Relaxed crystal structures

ScFe4Ge2 (P42/mnm), relaxed in r2SCAN:
{"group": "P4_2/mnm", "cell": {"a": 7.052, "c": 3.997}, "sites": [["Sc", "2a", 0, 0, 0], ["Fe", "8i", 0.1407, 0.6006, 0], ["Ge", "4f", 0.29, 0.29, 0]]}

CaNi4As2 (P42/mnm), relaxed in r2SCAN:
{"group": "P4_2/mnm", "cell": {"a": 7.294, "c": 3.669}, "sites": [["Ca", "2a", 0, 0, 0], ["Ni", "8i", 0.1567, 0.5828, 0], ["As", "4f", 0.2783, 0.2783, 0]]}

CaNi2As2 (I4/mmm), relaxed in revTPSS:
{"group": "I4/mmm", "cell": {"a": 4.026, "c": 9.894}, "sites": [["Ca", "2a", 0, 0, 0], ["Ni", "4d", 0, 0.5, 0.25], ["As", "4e", 0, 0, 0.3694]]}
